Relaxed structures from a DFT study of Se on S's site in free-standing monolayer GaS

They can include metastable forms and reference structures, such as a clean host or a free molecule. Learned potentials proposed many of the starting structures, and made any amorphous part.

A slab (Ga72S71Se, charge +1, net moment 1 μB), relaxed in HSE06:
144
Lattice="21.5908 0 0 -10.7954 18.6982 0 0 0 21" pbc="T T F"
S 3.613 2.077 8.205
S 7.203 2.077 8.164
S 10.795 2.078 8.164
S 14.387 2.077 8.16
S 17.979 2.078 8.229
S -1.803 5.209 8.223
S 1.807 5.206 8.207
S 5.404 5.198 8.165
S 8.998 5.195 8.163
S 12.593 5.195 8.162
S 16.186 5.2 8.163
S -3.599 8.318 8.161
S 0.001 8.316 8.172
S 3.601 8.316 8.164
S 7.199 8.312 8.163
S 10.796 8.311 8.159
S 14.393 8.313 8.163
S -5.397 11.428 8.164
S -1.798 11.426 8.169
S 1.8 11.427 8.169
S 5.398 11.427 8.164
S 8.996 11.425 8.163
S 12.596 11.426 8.163
S -7.191 14.539 8.162
S -3.599 14.544 8.169
S 0.001 14.544 8.165
S 3.599 14.544 8.168
S 7.193 14.538 8.161
S 10.797 14.535 8.163
S -8.985 17.649 8.214
S 8.991 17.647 8.222
S -5.393 17.658 8.171
S -1.799 17.66 8.168
S 1.8 17.66 8.168
S 5.392 17.656 8.17
S 0.005 2.079 8.339
Ga 7.206 0.002 9.237
Ga 10.795 0.002 9.232
Ga 14.384 0.003 9.237
Ga 5.434 3.132 9.243
Ga 9.002 3.121 9.23
Ga 12.587 3.121 9.23
Ga 16.145 3.139 9.243
Ga 7.208 6.239 9.232
Ga 10.795 6.237 9.228
Ga 14.381 6.241 9.231
Ga 3.632 6.257 9.244
Ga 17.954 6.263 9.244
Ga 8.999 9.347 9.228
Ga 12.592 9.348 9.228
Ga -1.804 9.356 9.238
Ga 1.807 9.357 9.238
Ga 5.405 9.353 9.231
Ga 16.187 9.354 9.23
Ga -3.599 12.466 9.232
Ga 0.001 12.468 9.233
Ga 3.6 12.465 9.232
Ga 7.197 12.457 9.23
Ga 10.796 12.452 9.231
Ga 14.395 12.459 9.23
Ga 8.992 15.533 9.243
Ga 12.602 15.539 9.243
Ga -5.394 15.575 9.237
Ga -1.797 15.582 9.233
Ga 1.798 15.581 9.233
Ga 5.395 15.572 9.237
Ga 1.859 3.149 9.264
Ga 19.751 3.146 9.254
Ga 0.011 6.266 9.255
Ga 10.802 18.642 9.258
Ga -7.167 18.689 9.255
Ga 7.167 18.677 9.253
Ga 7.209 0.001 11.701
Ga 10.795 0.001 11.694
Ga 14.381 0.002 11.699
Ga 5.448 3.133 11.703
Ga 9.006 3.121 11.694
Ga 12.583 3.121 11.693
Ga 16.131 3.14 11.701
Ga 1.893 3.169 11.741
Ga 19.714 3.167 11.75
Ga 7.211 6.241 11.695
Ga 10.795 6.238 11.69
Ga 14.378 6.243 11.695
Ga 0.011 6.271 11.715
Ga 3.64 6.269 11.703
Ga 17.946 6.275 11.702
Ga 9 9.347 11.691
Ga 12.591 9.348 11.69
Ga -1.805 9.36 11.701
Ga 1.807 9.36 11.701
Ga 5.407 9.356 11.694
Ga 16.185 9.358 11.694
Ga 10.796 12.449 11.695
Ga -3.598 12.466 11.695
Ga 0.001 12.469 11.695
Ga 3.6 12.465 11.694
Ga 7.195 12.454 11.693
Ga 14.396 12.455 11.693
Ga 8.986 15.52 11.701
Ga 12.608 15.526 11.702
Ga -5.392 15.573 11.7
Ga -1.796 15.581 11.695
Ga 1.797 15.58 11.694
Ga 5.393 15.569 11.7
Ga 10.802 18.601 11.746
Ga -7.163 18.686 11.714
Ga 7.163 18.674 11.714
S 17.94 2.077 12.743
Se 0.005 2.079 12.841
S 3.651 2.077 12.77
S 7.219 2.077 12.773
S 10.796 2.078 12.761
S 14.371 2.077 12.775
S -1.822 5.243 12.751
S 1.826 5.239 12.768
S 5.415 5.204 12.774
S 9.002 5.196 12.76
S 12.589 5.196 12.759
S 16.176 5.206 12.775
S -3.608 8.332 12.775
S 0.001 8.331 12.777
S 3.609 8.33 12.774
S 7.202 8.314 12.76
S 10.796 8.311 12.759
S 14.39 8.315 12.76
S -5.397 11.428 12.761
S -1.799 11.432 12.762
S 1.8 11.432 12.763
S 5.398 11.427 12.761
S 8.996 11.422 12.759
S 12.597 11.422 12.759
S -7.184 14.525 12.774
S -3.594 14.541 12.762
S 0.001 14.544 12.762
S 3.595 14.541 12.762
S 7.185 14.524 12.774
S 10.797 14.523 12.775
S -8.965 17.615 12.759
S 5.38 17.649 12.776
S 8.971 17.615 12.751
S -5.381 17.651 12.777
S -1.794 17.658 12.762
S 1.796 17.658 12.762

A slab (Ga72S71Se, charge -1, net moment 1 μB), relaxed in HSE06:
144
Lattice="21.5908 0 0 -10.7954 18.6982 0 0 0 21" pbc="T T F"
S 3.59 2.08 8.133
S 7.191 2.08 8.121
S 10.791 2.078 8.111
S 14.39 2.08 8.121
S 17.99 2.079 8.132
S -1.801 5.195 8.132
S 1.793 5.195 8.133
S 5.393 5.197 8.116
S 8.99 5.197 8.109
S 12.591 5.197 8.11
S 16.187 5.197 8.115
S -3.602 8.313 8.121
S -0.005 8.309 8.122
S 3.592 8.313 8.122
S 7.192 8.312 8.11
S 10.791 8.313 8.116
S 14.389 8.312 8.11
S -5.401 11.43 8.111
S -1.805 11.429 8.114
S 1.795 11.43 8.114
S 5.391 11.431 8.111
S 8.992 11.431 8.11
S 12.588 11.431 8.109
S -7.202 14.547 8.121
S -3.604 14.545 8.114
S -0.005 14.546 8.121
S 3.594 14.545 8.115
S 7.191 14.547 8.122
S 10.79 14.545 8.116
S -9.003 17.665 8.133
S -5.407 17.665 8.121
S -1.804 17.663 8.114
S 1.794 17.663 8.114
S 5.397 17.665 8.122
S 8.992 17.665 8.133
S -0.006 2.081 8.167
Ga 3.593 0.003 9.196
Ga 10.791 0.003 9.18
Ga 17.987 0.003 9.196
Ga 1.805 3.126 9.216
Ga 5.391 3.125 9.189
Ga 8.998 3.124 9.181
Ga 12.584 3.123 9.181
Ga 16.192 3.125 9.19
Ga 19.772 3.128 9.217
Ga -0.005 6.236 9.196
Ga 3.597 6.231 9.19
Ga 7.193 6.236 9.178
Ga 10.79 6.228 9.179
Ga 14.389 6.236 9.179
Ga 17.984 6.229 9.19
Ga -1.799 9.355 9.187
Ga 1.788 9.356 9.187
Ga 5.4 9.356 9.181
Ga 8.985 9.356 9.179
Ga 12.596 9.356 9.179
Ga 16.182 9.356 9.181
Ga -3.604 12.468 9.179
Ga -0.005 12.461 9.184
Ga 3.594 12.468 9.18
Ga 7.192 12.46 9.181
Ga 10.791 12.467 9.178
Ga 14.389 12.46 9.181
Ga -5.397 15.588 9.186
Ga -1.811 15.588 9.184
Ga 1.801 15.588 9.184
Ga 5.386 15.588 9.187
Ga 8.996 15.584 9.19
Ga 12.584 15.583 9.189
Ga -3.603 18.694 9.186
Ga 3.593 18.695 9.187
Ga 10.79 18.689 9.216
Ga 10.791 0.003 11.644
Ga 5.404 3.125 11.646
Ga 9.002 3.124 11.638
Ga 12.579 3.123 11.638
Ga 16.178 3.126 11.646
Ga 3.604 6.242 11.647
Ga 7.196 6.237 11.642
Ga 10.79 6.229 11.636
Ga 14.386 6.237 11.643
Ga 17.976 6.241 11.646
Ga -1.8 9.359 11.645
Ga 1.789 9.359 11.645
Ga 5.402 9.359 11.638
Ga 8.986 9.355 11.636
Ga 12.596 9.356 11.636
Ga 16.179 9.359 11.638
Ga -3.603 12.468 11.644
Ga -0.005 12.462 11.641
Ga 3.593 12.469 11.644
Ga 7.191 12.456 11.638
Ga 10.791 12.464 11.643
Ga 14.39 12.456 11.638
Ga -5.394 15.586 11.644
Ga -1.81 15.588 11.641
Ga 1.8 15.588 11.641
Ga 5.384 15.586 11.645
Ga 8.991 15.572 11.647
Ga 12.59 15.572 11.646
Ga -3.6 18.693 11.644
Ga 3.59 18.694 11.645
Ga 3.597 0.001 11.659
Ga 17.983 0.001 11.66
Ga 1.836 3.144 11.673
Ga 19.742 3.145 11.673
Ga -0.005 6.24 11.66
Ga 10.79 18.653 11.673
S 3.625 2.079 12.727
S 7.205 2.08 12.707
S 10.791 2.079 12.711
S 14.376 2.08 12.708
S 17.956 2.078 12.729
S -1.818 5.226 12.729
S 1.809 5.225 12.728
S 5.402 5.202 12.714
S 8.993 5.199 12.709
S 12.588 5.199 12.708
S 16.179 5.202 12.716
S -3.61 8.324 12.708
S -0.005 8.32 12.718
S 3.6 8.325 12.707
S 7.194 8.313 12.708
S 10.791 8.313 12.698
S 14.387 8.314 12.708
S -5.401 11.43 12.711
S -1.806 11.434 12.713
S 1.796 11.434 12.713
S 5.391 11.431 12.711
S 8.992 11.427 12.708
S 12.589 11.428 12.709
S -7.195 14.535 12.707
S -3.601 14.543 12.712
S -0.005 14.546 12.703
S 3.591 14.543 12.713
S 7.185 14.535 12.707
S 10.791 14.535 12.714
S -8.984 17.636 12.727
S 8.974 17.636 12.728
S -5.397 17.659 12.717
S -1.8 17.662 12.712
S 1.79 17.662 12.713
S 5.387 17.659 12.718
Se -0.005 2.081 12.891

A slab (Ga72S71Se, charge -1, net moment 1 μB), relaxed in HSE06:
144
Lattice="21.5908 0 0 -10.7954 18.6982 0 0 0 21" pbc="T T F"
S 3.596 2.073 8.131
S 7.197 2.073 8.123
S 10.796 2.071 8.114
S 14.394 2.073 8.125
S 17.994 2.073 8.133
S -1.798 5.188 8.132
S 1.797 5.188 8.13
S 5.399 5.191 8.116
S 8.995 5.191 8.113
S 12.597 5.191 8.114
S 16.192 5.191 8.118
S -3.598 8.307 8.125
S 0 8.303 8.123
S 3.598 8.308 8.123
S 7.197 8.306 8.114
S 10.796 8.307 8.122
S 14.394 8.306 8.115
S -5.396 11.425 8.116
S -1.8 11.424 8.119
S 1.801 11.424 8.118
S 5.396 11.425 8.116
S 8.998 11.424 8.116
S 12.594 11.424 8.117
S -7.197 14.539 8.127
S -3.599 14.538 8.119
S 0 14.54 8.126
S 3.599 14.539 8.119
S 7.197 14.54 8.127
S 10.795 14.537 8.122
S -8.997 17.657 8.133
S -5.402 17.657 8.125
S -1.798 17.656 8.117
S 1.799 17.656 8.118
S 5.402 17.657 8.126
S 8.997 17.657 8.134
S 0 2.072 8.163
Ga 1.81 3.118 9.212
Ga 5.395 3.118 9.189
Ga 9.004 3.116 9.183
Ga 12.588 3.116 9.184
Ga 16.196 3.118 9.192
Ga 19.781 3.118 9.213
Ga 0 6.229 9.195
Ga 3.602 6.225 9.189
Ga 7.198 6.23 9.181
Ga 10.796 6.222 9.183
Ga 14.393 6.23 9.183
Ga 17.989 6.224 9.192
Ga -1.794 9.349 9.19
Ga 1.794 9.349 9.189
Ga 5.405 9.35 9.185
Ga 8.99 9.349 9.185
Ga 12.601 9.349 9.185
Ga 16.186 9.35 9.186
Ga -3.599 12.462 9.185
Ga 0 12.455 9.188
Ga 3.599 12.462 9.184
Ga 7.197 12.454 9.187
Ga 10.796 12.46 9.186
Ga 14.394 12.454 9.188
Ga -5.392 15.58 9.191
Ga -1.806 15.582 9.188
Ga 1.806 15.582 9.189
Ga 5.392 15.58 9.192
Ga 9.002 15.577 9.195
Ga 12.589 15.577 9.194
Ga -7.198 18.694 9.197
Ga -3.598 18.688 9.189
Ga 0 18.695 9.183
Ga 3.598 18.688 9.19
Ga 7.198 18.694 9.198
Ga 10.795 18.679 9.216
Ga 5.407 3.118 11.646
Ga 9.007 3.117 11.64
Ga 12.584 3.117 11.642
Ga 16.184 3.118 11.648
Ga 3.609 6.235 11.646
Ga 7.2 6.231 11.645
Ga 10.795 6.222 11.641
Ga 14.391 6.231 11.647
Ga 17.982 6.235 11.648
Ga 8.99 9.349 11.642
Ga 12.601 9.349 11.643
Ga -1.794 9.352 11.647
Ga 1.794 9.353 11.646
Ga 5.408 9.353 11.642
Ga 16.184 9.353 11.643
Ga -3.598 12.462 11.649
Ga 0 12.455 11.645
Ga 3.599 12.462 11.649
Ga 7.196 12.45 11.644
Ga 10.795 12.457 11.65
Ga 14.395 12.45 11.645
Ga -5.389 15.579 11.649
Ga -1.805 15.582 11.645
Ga 1.805 15.582 11.646
Ga 5.389 15.579 11.649
Ga -3.595 18.687 11.646
Ga 0 18.694 11.648
Ga 3.595 18.687 11.648
Ga 1.841 3.138 11.669
Ga 19.75 3.137 11.671
Ga 0 6.233 11.659
Ga 8.996 15.566 11.651
Ga 12.595 15.566 11.65
Ga 10.795 18.642 11.675
Ga -7.194 18.692 11.661
Ga 7.194 18.692 11.663
S 3.628 2.073 12.726
S 7.209 2.074 12.708
S 10.795 2.072 12.714
S 14.382 2.074 12.71
S 17.964 2.073 12.729
S -1.812 5.218 12.728
S 1.813 5.218 12.727
S 5.406 5.195 12.715
S 8.997 5.191 12.711
S 12.594 5.191 12.712
S 16.185 5.195 12.717
S -3.604 8.317 12.71
S 0 8.312 12.719
S 3.604 8.317 12.709
S 7.199 8.306 12.713
S 10.795 8.306 12.704
S 14.392 8.306 12.714
S -5.396 11.424 12.717
S -1.8 11.426 12.717
S 1.801 11.426 12.716
S 5.396 11.424 12.716
S 8.997 11.42 12.715
S 12.594 11.421 12.716
S -7.19 14.529 12.713
S -3.596 14.536 12.718
S 0 14.54 12.708
S 3.596 14.536 12.718
S 7.19 14.529 12.713
S 10.796 14.529 12.72
S -8.978 17.63 12.731
S 8.978 17.63 12.732
S -5.392 17.654 12.719
S -1.795 17.656 12.716
S 1.795 17.656 12.717
S 5.392 17.653 12.721
Se 0.001 2.072 12.887

A slab (Ga72S71Se, charge +1, net moment 1 μB), relaxed in rev-vdW-DF2:
144
Lattice="21.6599 0 0 -10.83 18.7581 0 0 0 21" pbc="T T F"
S 3.611 2.085 8.119
S 7.219 2.083 8.09
S 10.831 2.083 8.088
S 14.44 2.083 8.089
S 18.049 2.085 8.135
S -1.804 5.212 8.13
S 1.807 5.211 8.122
S 5.412 5.209 8.095
S 9.023 5.206 8.104
S 12.64 5.206 8.098
S 16.247 5.211 8.095
S -3.609 8.338 8.089
S 0.001 8.334 8.1
S 3.609 8.337 8.089
S 7.215 8.337 8.105
S 10.832 8.337 8.119
S 14.446 8.337 8.095
S -5.415 11.463 8.088
S -1.806 11.458 8.107
S 1.809 11.459 8.104
S 5.415 11.465 8.088
S 9.024 11.469 8.1
S 12.638 11.468 8.097
S -7.219 14.591 8.09
S -3.615 14.59 8.109
S 0.002 14.59 8.123
S 3.615 14.59 8.1
S 7.219 14.59 8.089
S 10.831 14.591 8.094
S -9.023 17.715 8.123
S -5.418 17.718 8.101
S -1.806 17.721 8.106
S 1.809 17.72 8.1
S 5.416 17.716 8.102
S 9.027 17.714 8.13
S 0.003 2.085 8.171
Ga 3.616 -0.001 9.204
Ga 7.215 0.006 9.191
Ga 10.833 0.007 9.187
Ga 14.443 0.005 9.191
Ga 1.825 3.136 9.222
Ga 5.426 3.129 9.193
Ga 9.026 3.115 9.185
Ga 12.635 3.119 9.185
Ga 16.228 3.133 9.193
Ga 19.846 3.135 9.222
Ga 7.214 6.249 9.184
Ga 10.834 6.241 9.18
Ga 0.005 6.261 9.204
Ga 3.619 6.262 9.193
Ga 14.443 6.253 9.185
Ga 18.039 6.264 9.193
Ga -5.409 9.382 9.185
Ga -1.807 9.37 9.191
Ga 1.808 9.372 9.191
Ga 5.405 9.385 9.185
Ga 9.018 9.386 9.18
Ga 12.649 9.386 9.181
Ga -7.213 12.509 9.185
Ga -3.617 12.5 9.186
Ga 0.003 12.495 9.186
Ga 3.616 12.504 9.187
Ga 7.212 12.51 9.185
Ga 10.833 12.51 9.184
Ga -5.425 15.635 9.19
Ga -1.812 15.638 9.186
Ga 1.818 15.639 9.187
Ga 5.421 15.631 9.191
Ga 9.023 15.615 9.193
Ga 12.638 15.62 9.193
Ga 10.834 18.741 9.221
Ga 7.212 18.751 9.203
Ga 10.833 0.006 11.647
Ga 9.03 3.115 11.645
Ga 12.631 3.119 11.645
Ga 10.834 6.242 11.645
Ga 7.217 6.25 11.647
Ga 14.441 6.255 11.646
Ga -5.411 9.385 11.645
Ga 5.407 9.388 11.645
Ga 9.018 9.386 11.645
Ga 12.648 9.385 11.644
Ga -7.212 12.506 11.645
Ga -3.616 12.5 11.648
Ga 3.616 12.504 11.648
Ga 7.211 12.506 11.645
Ga 10.833 12.507 11.646
Ga 1.817 15.638 11.65
Ga 7.218 0.006 11.652
Ga 14.44 0.005 11.652
Ga 5.44 3.13 11.653
Ga 16.214 3.134 11.653
Ga 1.852 3.152 11.685
Ga 19.817 3.152 11.686
Ga 0.005 6.266 11.665
Ga 3.627 6.274 11.653
Ga 18.031 6.276 11.653
Ga -1.808 9.373 11.652
Ga 1.809 9.375 11.652
Ga 0.003 12.496 11.65
Ga -5.423 15.633 11.652
Ga -1.811 15.638 11.65
Ga 5.419 15.628 11.652
Ga 9.017 15.602 11.653
Ga 12.645 15.607 11.653
Ga 7.208 18.749 11.665
Ga 10.834 18.709 11.685
Ga -7.21 18.755 11.664
S 10.831 2.084 12.744
S 18.012 2.085 12.738
S -1.822 5.245 12.743
S 5.421 5.214 12.746
S 9.026 5.207 12.724
S 12.636 5.208 12.731
S 16.238 5.216 12.746
S 7.218 8.339 12.724
S 10.832 8.337 12.706
S 14.443 8.339 12.733
S -5.416 11.462 12.743
S -1.807 11.462 12.731
S 1.809 11.463 12.735
S 5.415 11.464 12.744
S 9.023 11.466 12.728
S 12.639 11.465 12.731
S -3.611 14.588 12.728
S 0.002 14.59 12.714
S 3.612 14.588 12.738
S 10.831 14.581 12.746
S -9.005 17.684 12.749
S -5.407 17.712 12.75
S -1.803 17.72 12.732
S 1.805 17.719 12.738
S 5.406 17.71 12.749
S 9.008 17.683 12.742
S 3.648 2.084 12.753
S 7.234 2.084 12.751
S 14.426 2.084 12.752
S 1.825 5.243 12.75
S -3.617 8.35 12.752
S 0.001 8.347 12.751
S 3.617 8.349 12.752
S -7.213 14.578 12.751
S 7.213 14.578 12.752
Se 0.003 2.085 12.912

A slab (Ga72S71Se), relaxed in rev-vdW-DF2:
144
Lattice="21.6599 0 0 -10.83 18.7581 0 0 0 21" pbc="T T F"
S 0 2.084 8.132
S 3.606 2.085 8.105
S 7.219 2.083 8.086
S 10.83 2.083 8.081
S 14.44 2.084 8.084
S 18.054 2.085 8.103
S -1.804 5.207 8.103
S 1.804 5.207 8.105
S 5.414 5.21 8.087
S 9.024 5.21 8.081
S 12.635 5.21 8.08
S 16.246 5.21 8.086
S -3.609 8.337 8.085
S 0 8.333 8.093
S 3.609 8.337 8.084
S 7.219 8.337 8.081
S 10.83 8.337 8.078
S 14.44 8.337 8.08
S -5.414 11.464 8.081
S -1.805 11.462 8.085
S 1.804 11.462 8.085
S 5.414 11.464 8.081
S 9.025 11.464 8.08
S 12.635 11.464 8.081
S -7.219 14.59 8.085
S -3.611 14.591 8.086
S 0 14.59 8.084
S 3.61 14.591 8.085
S 7.22 14.59 8.085
S 10.83 14.591 8.087
S -9.027 17.719 8.105
S -5.418 17.718 8.094
S -1.806 17.716 8.086
S 1.806 17.716 8.085
S 5.418 17.718 8.092
S 9.028 17.718 8.104
Ga 3.61 0 9.193
Ga 7.22 0 9.18
Ga 10.83 0 9.175
Ga 14.439 0.001 9.179
Ga 18.05 0 9.191
Ga 1.811 3.129 9.21
Ga 5.419 3.128 9.183
Ga 9.026 3.127 9.174
Ga 12.634 3.127 9.173
Ga 16.241 3.128 9.181
Ga 19.849 3.13 9.209
Ga -3.613 6.256 9.181
Ga 0 6.253 9.192
Ga 3.614 6.256 9.182
Ga 7.221 6.253 9.174
Ga 10.83 6.253 9.171
Ga 14.439 6.253 9.173
Ga -5.416 9.38 9.173
Ga -1.806 9.379 9.179
Ga 1.806 9.379 9.179
Ga 5.415 9.38 9.173
Ga 9.025 9.379 9.171
Ga 12.635 9.379 9.171
Ga -7.22 12.504 9.174
Ga -3.61 12.505 9.175
Ga 0 12.506 9.176
Ga 3.61 12.505 9.175
Ga 7.219 12.504 9.173
Ga 10.83 12.504 9.174
Ga -9.024 15.627 9.183
Ga -5.416 15.631 9.18
Ga -1.805 15.632 9.177
Ga 1.805 15.632 9.176
Ga 5.415 15.631 9.179
Ga 9.024 15.627 9.182
Ga 10.83 18.751 9.21
Ga 7.223 0 11.64
Ga 10.83 0 11.635
Ga 14.436 0 11.639
Ga 5.432 3.128 11.642
Ga 9.029 3.127 11.633
Ga 12.63 3.127 11.633
Ga 16.227 3.129 11.64
Ga 3.621 6.267 11.641
Ga 7.224 6.255 11.634
Ga 10.83 6.254 11.631
Ga 14.436 6.255 11.633
Ga 18.039 6.267 11.64
Ga -5.418 9.383 11.633
Ga -1.807 9.382 11.639
Ga 1.807 9.382 11.639
Ga 5.418 9.383 11.633
Ga 9.026 9.379 11.631
Ga 12.634 9.378 11.631
Ga -7.218 12.501 11.633
Ga -3.61 12.505 11.635
Ga 0 12.507 11.636
Ga 3.61 12.505 11.635
Ga 7.218 12.501 11.633
Ga 10.83 12.501 11.634
Ga -5.414 15.629 11.64
Ga -1.804 15.631 11.636
Ga 1.804 15.631 11.636
Ga 5.413 15.629 11.639
Ga 9.018 15.615 11.641
Ga 12.642 15.615 11.641
Ga 1.839 3.145 11.671
Ga 19.821 3.146 11.67
Ga 0 6.257 11.652
Ga 10.83 18.719 11.67
Ga -7.216 18.756 11.652
Ga 7.216 18.756 11.651
S 3.642 2.085 12.745
S 7.233 2.084 12.732
S 10.83 2.084 12.727
S 14.427 2.084 12.731
S 18.017 2.085 12.743
S -1.822 5.238 12.744
S 1.822 5.238 12.743
S 5.423 5.215 12.731
S 9.028 5.212 12.724
S 12.632 5.212 12.724
S 16.237 5.215 12.73
S -3.617 8.348 12.731
S 0 8.345 12.734
S 3.617 8.349 12.732
S 7.222 8.339 12.724
S 10.83 8.337 12.723
S 14.438 8.339 12.724
S -5.415 11.463 12.727
S -1.805 11.466 12.729
S 1.805 11.466 12.728
S 5.415 11.463 12.727
S 9.024 11.46 12.724
S 12.635 11.46 12.724
S -7.213 14.578 12.733
S -3.607 14.588 12.729
S 0 14.59 12.728
S 3.607 14.588 12.728
S 7.213 14.578 12.731
S 10.83 14.581 12.731
S -9.009 17.688 12.744
S -5.408 17.711 12.735
S -1.802 17.714 12.729
S 1.802 17.715 12.728
S 5.408 17.712 12.733
S 9.009 17.688 12.743
Se -0.001 2.084 12.922

A slab (Ga72S71Se, charge -2), relaxed in rev-vdW-DF2:
144
Lattice="21.6599 0 0 -10.83 18.7581 0 0 0 21" pbc="T T F"
S 17.97 2.015 7.858
S 14.352 2.053 7.896
S 16.219 5.226 7.932
S -1.785 5.315 7.857
S -3.627 8.429 7.896
S -0.051 2.114 8.049
S 7.2 2.082 8.009
S 10.794 2.079 7.98
S 5.401 5.205 8.019
S 9.006 5.209 7.994
S 12.609 5.207 7.96
S 3.604 8.328 8.012
S 7.212 8.336 8.005
S 10.819 8.343 7.985
S 0.011 8.355 8
S 14.43 8.361 7.96
S -5.429 11.497 7.98
S -1.802 11.486 7.984
S 1.808 11.471 7.995
S 5.413 11.464 8.009
S 9.022 11.471 8.005
S 12.626 11.481 7.994
S -7.228 14.608 8.009
S -3.619 14.604 7.999
S -0.006 14.593 7.993
S 3.605 14.584 7.995
S 7.225 14.599 8.012
S 10.828 14.604 8.019
S -5.429 17.724 8.028
S -1.821 17.716 7.999
S 1.787 17.702 7.984
S 5.405 17.697 7.999
S 3.587 2.094 8.085
S 1.798 5.178 8.069
S -9.045 17.731 8.085
S 9.049 17.738 8.069
Ga 12.629 3.109 9.05
Ga 16.229 3.095 8.99
Ga -3.591 6.282 8.99
Ga 14.439 6.253 9.026
Ga -5.403 9.393 9.05
Ga 3.591 0.011 9.142
Ga 7.208 0.003 9.103
Ga 10.823 0 9.075
Ga 14.433 0.016 9.055
Ga 18.044 0.059 9.077
Ga 5.395 3.12 9.123
Ga 9.008 3.12 9.086
Ga -0.054 6.228 9.077
Ga 3.584 6.235 9.118
Ga 7.203 6.245 9.096
Ga 10.826 6.247 9.067
Ga -1.823 9.377 9.055
Ga 1.794 9.382 9.092
Ga 5.401 9.374 9.096
Ga 9.021 9.381 9.087
Ga 12.638 9.385 9.067
Ga -7.223 12.523 9.086
Ga -3.613 12.511 9.075
Ga -0.002 12.509 9.083
Ga 3.601 12.51 9.092
Ga 7.217 12.52 9.096
Ga 10.828 12.524 9.096
Ga -5.424 15.641 9.103
Ga -1.81 15.635 9.088
Ga 1.801 15.632 9.083
Ga 5.407 15.64 9.092
Ga -9.03 15.652 9.123
Ga 9.027 15.663 9.118
Ga -0.018 0.151 9.164
Ga 1.665 3.067 9.164
Ga 19.014 3.612 9.445
Ga 16.339 3.116 11.437
Ga -3.554 6.177 11.437
Ga 10.84 0.002 11.535
Ga 14.447 0.033 11.521
Ga 18.054 0.046 11.546
Ga 9.041 3.121 11.542
Ga 12.674 3.109 11.512
Ga -0.038 6.226 11.546
Ga 10.843 6.244 11.525
Ga 14.46 6.241 11.481
Ga -5.381 9.354 11.512
Ga -1.83 9.357 11.521
Ga 1.797 9.377 11.549
Ga 9.029 9.377 11.545
Ga 12.649 9.372 11.525
Ga -7.207 12.494 11.542
Ga -3.606 12.495 11.535
Ga -0.001 12.502 11.541
Ga -1.799 15.629 11.547
Ga 1.808 15.635 11.541
Ga 5.413 15.64 11.548
Ga 0.035 0.021 11.646
Ga -1.597 3.006 11.606
Ga 1.804 3.085 11.646
Ga 5.445 3.12 11.576
Ga 3.605 6.249 11.572
Ga 7.218 6.246 11.555
Ga 5.408 9.377 11.555
Ga 3.603 12.509 11.551
Ga 7.218 12.512 11.555
Ga 10.835 12.51 11.555
Ga -9.004 15.609 11.575
Ga -5.408 15.624 11.564
Ga 9.026 15.638 11.572
Ga -7.206 18.75 11.602
Ga -3.6 18.756 11.564
S 16.262 5.201 12.532
S 10.851 2.087 12.617
S 14.448 2.091 12.614
S 9.04 5.211 12.631
S 12.651 5.207 12.594
S -3.612 8.327 12.614
S -0.008 8.349 12.617
S 7.225 8.339 12.64
S 10.84 8.331 12.621
S 14.452 8.325 12.594
S -5.407 11.444 12.617
S -1.804 11.457 12.618
S 1.802 11.468 12.642
S 5.412 11.465 12.642
S 9.026 11.458 12.64
S 12.642 11.45 12.63
S -3.596 14.577 12.639
S 0.004 14.587 12.635
S 3.604 14.59 12.642
S -1.787 17.711 12.639
S 1.811 17.718 12.618
S 5.401 17.716 12.617
S 3.691 2.076 12.694
S 7.262 2.08 12.66
S 18.024 2.079 12.668
S -1.813 5.236 12.669
S 1.808 5.235 12.658
S 5.429 5.215 12.665
S 3.611 8.348 12.654
S -7.196 14.555 12.659
S 7.211 14.583 12.653
S 10.833 14.575 12.665
S -8.978 17.65 12.694
S -5.381 17.697 12.671
S 9.006 17.701 12.658
Se 0.19 1.974 13.143
